Relaxed surfaces of Th2Zr3Ge4 (Pnma)

Miller indices refer to the conventional cell with roughly a = 7.4 Å, b = 14.2 Å, c = 7.5 Å. A slab's termination, or an adsorbate's site, needn't be the most stable one. Unless it was free, the lattice is the bulk crystal's, which may come from another functional.

A (010) slab with Ge4Th8 beyond the crystal's formula (20 Ge, 16 Th and 12 Zr atoms), relaxed in r2SCAN:
48
Lattice="7.4184 0 0 0 7.5234 0 0 0 33.3419" pbc="T T F"
Th 1.235 5.027 7.611
Th 4.944 6.258 7.611
Th 7.333 1.254 8.239
Th 3.624 2.508 8.239
Ge 6.091 4.014 9.041
Ge 2.382 7.271 9.041
Ge 5.032 0.34 10.171
Ge 1.322 3.422 10.171
Th 3.722 5.079 10.915
Th 0.013 6.206 10.915
Zr 2.543 1.295 11.354
Zr 6.252 2.467 11.354
Zr 4.984 0.001 13.108
Ge 0.335 0.988 13.138
Ge 4.044 2.774 13.138
Zr 1.275 3.761 13.108
Ge 5.994 4.746 13.115
Ge 2.284 6.539 13.115
Zr 2.54 1.26 14.909
Zr 6.25 2.502 14.909
Th 3.73 5.077 15.304
Th 0.021 6.208 15.304
Ge 5.041 0.317 16.041
Ge 1.332 3.445 16.041
Ge 6.086 4.078 17.301
Ge 2.377 7.207 17.301
Th 7.398 1.316 18.038
Th 3.689 2.446 18.038
Zr 1.169 5.021 18.433
Zr 4.878 6.264 18.433
Ge 5.134 0.985 20.226
Ge 1.425 2.777 20.226
Zr 6.144 3.763 20.234
Ge 3.374 4.75 20.204
Ge 7.083 6.535 20.204
Zr 2.434 7.523 20.234
Zr 1.166 5.057 21.988
Zr 4.875 6.229 21.988
Th 7.406 1.317 22.427
Th 3.697 2.444 22.427
Ge 6.096 4.102 23.171
Ge 2.387 7.183 23.171
Ge 5.036 0.252 24.301
Ge 1.327 3.51 24.301
Th 3.795 5.016 25.103
Th 0.086 6.269 25.103
Th 2.475 1.265 25.731
Th 6.184 2.497 25.731

A (010) slab with Ge4Th8Zr2 beyond the crystal's formula (20 Ge, 16 Th and 14 Zr atoms), relaxed in r2SCAN:
50
Lattice="7.4184 0 0 0 7.5234 0 0 0 34.1712" pbc="T T F"
Th 7.385 1.253 7.906
Th 3.675 2.509 7.906
Th 1.157 5.022 7.893
Th 4.866 6.263 7.893
Zr 2.425 0.002 9.969
Ge 5.135 0.99 9.996
Ge 1.426 2.772 9.996
Zr 6.135 3.76 9.969
Ge 3.392 4.769 10.001
Ge 7.101 6.516 10.001
Zr 1.178 5.021 11.766
Zr 4.887 6.264 11.766
Th 7.391 1.305 12.172
Th 3.682 2.457 12.172
Ge 6.098 4.079 12.913
Ge 2.389 7.206 12.913
Ge 5.035 0.314 14.169
Ge 1.326 3.448 14.169
Th 3.737 5.074 14.904
Th 0.028 6.212 14.904
Zr 2.539 1.265 15.303
Zr 6.248 2.497 15.303
Ge 0.332 1.002 17.086
Ge 4.041 2.76 17.086
Zr 1.278 3.766 17.086
Ge 6.001 4.744 17.086
Ge 2.291 6.541 17.086
Zr 4.987 7.519 17.086
Zr 2.539 1.265 18.868
Zr 6.248 2.497 18.868
Th 3.737 5.074 19.267
Th 0.028 6.212 19.267
Ge 5.035 0.314 20.002
Ge 1.326 3.448 20.002
Ge 6.098 4.079 21.258
Ge 2.389 7.206 21.258
Th 7.391 1.305 21.999
Th 3.682 2.457 21.999
Zr 1.178 5.021 22.405
Zr 4.887 6.264 22.405
Zr 2.425 0.002 24.202
Ge 5.135 0.99 24.175
Ge 1.426 2.772 24.175
Zr 6.135 3.76 24.202
Ge 3.392 4.769 24.17
Ge 7.101 6.516 24.17
Th 7.385 1.253 26.266
Th 3.675 2.509 26.266
Th 1.157 5.022 26.278
Th 4.866 6.263 26.278

A (010) slab (16 Ge, 8 Th and 12 Zr atoms), relaxed in r2SCAN:
36
Lattice="7.4184 0 0 0 7.5234 0 0 0 28.5455" pbc="T T F"
Ge 4.926 0.268 7.908
Ge 1.217 3.493 7.908
Th 3.694 5.056 8.537
Th 7.403 6.229 8.537
Zr 2.592 1.311 8.919
Zr 6.301 2.451 8.919
Ge 0.336 0.999 10.706
Ge 4.045 2.763 10.706
Ge 5.998 4.751 10.69
Ge 2.288 6.534 10.69
Zr 1.288 3.768 10.773
Zr 4.997 7.517 10.773
Zr 2.55 1.252 12.491
Zr 6.259 2.509 12.491
Th 3.74 5.081 12.9
Th 0.031 6.204 12.9
Ge 5.045 0.324 13.641
Ge 1.336 3.437 13.641
Ge 6.082 4.086 14.904
Ge 2.373 7.199 14.904
Th 7.388 1.32 15.645
Th 3.679 2.442 15.645
Zr 1.16 5.014 16.055
Zr 4.869 6.271 16.055
Zr 2.421 0.007 17.772
Zr 6.13 3.755 17.772
Ge 3.374 4.76 17.84
Ge 7.083 6.525 17.84
Ge 5.13 0.989 17.856
Ge 1.421 2.772 17.856
Zr 1.118 5.072 19.626
Zr 4.827 6.213 19.626
Th 0.016 1.295 20.009
Th 3.725 2.467 20.009
Ge 6.201 4.03 20.638
Ge 2.492 7.255 20.638

A (010) slab with Ge4Zr5 beyond the crystal's formula (32 Ge, 14 Th and 26 Zr atoms), relaxed in r2SCAN:
72
Lattice="7.5234 0 0 0 14.8368 0 0 0 28.5455" pbc="T T F"
Ge 0.29 2.457 7.912
Ge 3.448 6.246 7.9
Ge 0.04 10.017 7.972
Ge 3.617 13.425 7.988
Th 5.053 3.728 8.512
Th 6.156 7.474 8.527
Th 6.251 14.8 8.534
Zr 2.493 1.031 8.888
Zr 1.296 4.83 8.894
Zr 2.381 8.622 8.889
Zr 5.068 11.151 8.916
Zr 1.337 12.216 8.954
Ge 4.77 1.408 10.67
Ge 2.767 3.357 10.667
Ge 6.528 5.135 10.661
Ge 0.98 7.097 10.677
Ge 4.707 8.87 10.69
Ge 2.782 10.788 10.745
Ge 6.546 12.548 10.724
Ge 1.013 14.487 10.704
Zr 0.003 2.411 10.752
Zr 3.749 6.139 10.751
Zr 7.498 9.851 10.814
Zr 3.787 13.53 10.816
Zr 2.518 1.155 12.469
Zr 1.255 4.873 12.457
Zr 2.487 8.567 12.501
Zr 1.255 12.285 12.52
Th 5.082 3.68 12.873
Th 6.193 7.392 12.889
Th 5.08 11.096 12.935
Th 6.212 14.809 12.906
Ge 0.329 2.378 13.617
Ge 3.436 6.078 13.63
Ge 0.32 9.789 13.671
Ge 3.44 13.508 13.665
Ge 4.083 1.329 14.88
Ge 7.203 5.048 14.875
Ge 4.087 8.759 14.916
Ge 7.194 12.459 14.928
Th 1.312 0.028 15.639
Th 2.444 3.741 15.611
Th 1.33 7.445 15.656
Th 2.441 11.156 15.673
Zr 6.269 2.552 16.025
Zr 5.036 6.27 16.044
Zr 6.269 9.964 16.089
Zr 5.005 13.682 16.076
Zr 3.736 1.307 17.73
Zr 0.025 4.986 17.732
Ge 6.511 0.35 17.842
Ge 0.978 2.289 17.822
Ge 4.742 4.049 17.801
Zr 3.774 8.698 17.795
Zr 7.52 12.426 17.793
Ge 2.816 5.967 17.855
Ge 6.544 7.739 17.869
Ge 0.996 9.702 17.885
Ge 4.756 11.479 17.878
Ge 2.753 13.428 17.876
Zr 6.186 2.621 19.591
Zr 2.455 3.686 19.629
Zr 5.142 6.215 19.656
Zr 6.227 10.006 19.651
Zr 5.03 13.805 19.658
Th 1.272 0.037 20.011
Th 1.367 7.363 20.018
Th 2.471 11.109 20.033
Ge 3.907 1.412 20.558
Ge 7.484 4.82 20.574
Ge 4.075 8.591 20.646
Ge 7.233 12.38 20.634

A (010) slab with Ge8Zr10 beyond the crystal's formula (32 Ge, 12 Th and 28 Zr atoms), relaxed in r2SCAN:
72
Lattice="7.4184 0 0 0 15.0468 0 0 0 28.5455" pbc="T T F"
Ge 5.16 0.167 7.967
Ge 1.451 3.594 7.966
Ge 4.789 7.613 7.979
Ge 1.08 11.195 7.98
Th 7.386 6.193 8.529
Th 3.674 12.617 8.529
Zr 2.7 1.293 8.87
Zr 6.411 2.466 8.869
Zr 3.706 5.087 8.894
Zr 2.513 8.895 8.915
Zr 6.221 9.917 8.915
Zr 7.413 13.719 8.895
Ge 0.387 0.973 10.674
Ge 4.097 2.784 10.673
Ge 5.992 4.736 10.688
Ge 2.269 6.551 10.684
Ge 0.296 8.523 10.705
Ge 4.006 10.291 10.705
Ge 5.972 12.258 10.685
Ge 2.277 14.071 10.689
Zr 1.319 3.774 10.785
Zr 4.97 7.513 10.803
Zr 1.256 11.297 10.804
Zr 5.024 15.033 10.786
Zr 2.586 1.264 12.477
Zr 6.297 2.492 12.473
Zr 2.519 8.786 12.491
Zr 6.226 10.028 12.497
Th 3.745 5.078 12.896
Th 0.025 6.207 12.905
Th 3.724 12.607 12.912
Th 0.025 13.726 12.901
Ge 1.346 3.435 13.642
Ge 5.053 0.324 13.65
Ge 5.024 7.844 13.655
Ge 1.314 10.968 13.662
Ge 6.105 4.079 14.884
Ge 2.394 7.203 14.891
Ge 6.073 11.612 14.903
Ge 2.365 14.723 14.895
Th 7.393 1.321 15.644
Th 3.694 2.44 15.634
Th 7.393 8.84 15.64
Th 3.673 9.969 15.65
Zr 1.192 5.018 16.049
Zr 4.9 6.26 16.054
Zr 1.121 12.555 16.073
Zr 4.832 13.783 16.068
Zr 6.162 3.75 17.741
Zr 2.449 7.534 17.743
Zr 2.394 0.014 17.759
Ge 3.413 4.756 17.84
Ge 7.122 6.524 17.84
Zr 6.099 11.273 17.761
Ge 5.142 0.976 17.856
Ge 1.446 2.789 17.86
Ge 5.15 8.496 17.861
Ge 1.427 10.31 17.857
Ge 3.321 12.262 17.872
Ge 7.031 14.074 17.872
Zr 1.198 5.13 19.63
Zr 4.905 6.152 19.63
Zr 0.006 1.328 19.65
Zr 3.712 9.959 19.651
Zr 1.008 12.58 19.676
Zr 4.719 13.754 19.675
Th 3.744 2.43 20.017
Th 0.032 8.853 20.017
Ge 6.339 3.852 20.565
Ge 2.629 7.434 20.566
Ge 5.968 11.453 20.579
Ge 2.259 14.88 20.578

A (010) slab with Ge12Zr15 beyond the crystal's formula (32 Ge, 10 Th and 30 Zr atoms), relaxed in r2SCAN:
72
Lattice="7.5234 0 0 0 14.8368 0 0 0 28.5455" pbc="T T F"
Ge 7.496 2.366 8.031
Ge 3.551 6.006 7.977
Ge 0.128 9.993 7.96
Ge 3.773 13.562 8.017
Th 6.178 7.426 8.519
Zr 6.172 0.03 8.905
Zr 2.423 1.095 8.884
Zr 5.049 3.688 8.904
Zr 1.276 4.709 8.902
Zr 2.437 8.529 8.854
Zr 5.141 11.197 8.877
Zr 1.385 12.297 8.875
Ge 0.993 7.061 10.649
Ge 4.713 1.443 10.708
Ge 2.764 3.348 10.71
Ge 6.523 5.124 10.688
Ge 4.739 8.865 10.659
Ge 2.805 10.784 10.657
Ge 6.582 12.584 10.691
Ge 0.982 14.501 10.691
Zr 7.487 2.409 10.833
Zr 3.763 6.112 10.787
Zr 0.005 9.848 10.771
Zr 3.79 13.552 10.816
Zr 2.484 1.144 12.501
Zr 1.247 4.869 12.488
Zr 2.499 8.567 12.455
Zr 1.286 12.277 12.472
Th 5.067 3.686 12.923
Th 6.202 7.39 12.892
Th 5.096 11.093 12.891
Th 6.206 14.812 12.914
Ge 0.332 9.788 13.636
Ge 0.313 2.388 13.673
Ge 3.432 6.095 13.659
Ge 3.449 13.497 13.655
Ge 4.074 1.339 14.891
Ge 7.191 5.049 14.91
Ge 4.091 8.741 14.887
Ge 7.211 12.449 14.873
Th 1.317 0.025 15.632
Th 2.457 11.151 15.622
Th 2.428 3.744 15.655
Th 1.321 7.447 15.654
Zr 5.04 13.693 16.045
Zr 6.237 2.56 16.073
Zr 5.024 6.27 16.09
Zr 6.277 9.968 16.058
Zr 3.733 1.285 17.729
Zr 0.036 12.428 17.712
Zr 7.519 4.989 17.775
Zr 3.761 8.725 17.759
Ge 4.759 11.489 17.836
Ge 2.811 13.394 17.838
Ge 6.541 0.336 17.854
Ge 0.941 2.253 17.855
Ge 4.718 4.053 17.889
Ge 2.784 5.972 17.886
Ge 6.53 7.776 17.896
Ge 1 9.713 17.857
Zr 6.247 10.128 19.644
Zr 2.474 11.148 19.641
Zr 1.351 14.807 19.641
Zr 6.139 2.54 19.671
Zr 2.382 3.64 19.668
Zr 5.087 6.308 19.692
Zr 5.101 13.742 19.661
Th 1.345 7.411 20.027
Ge 3.75 1.275 20.529
Ge 0.028 12.471 20.514
Ge 7.396 4.844 20.586
Ge 3.972 8.831 20.568
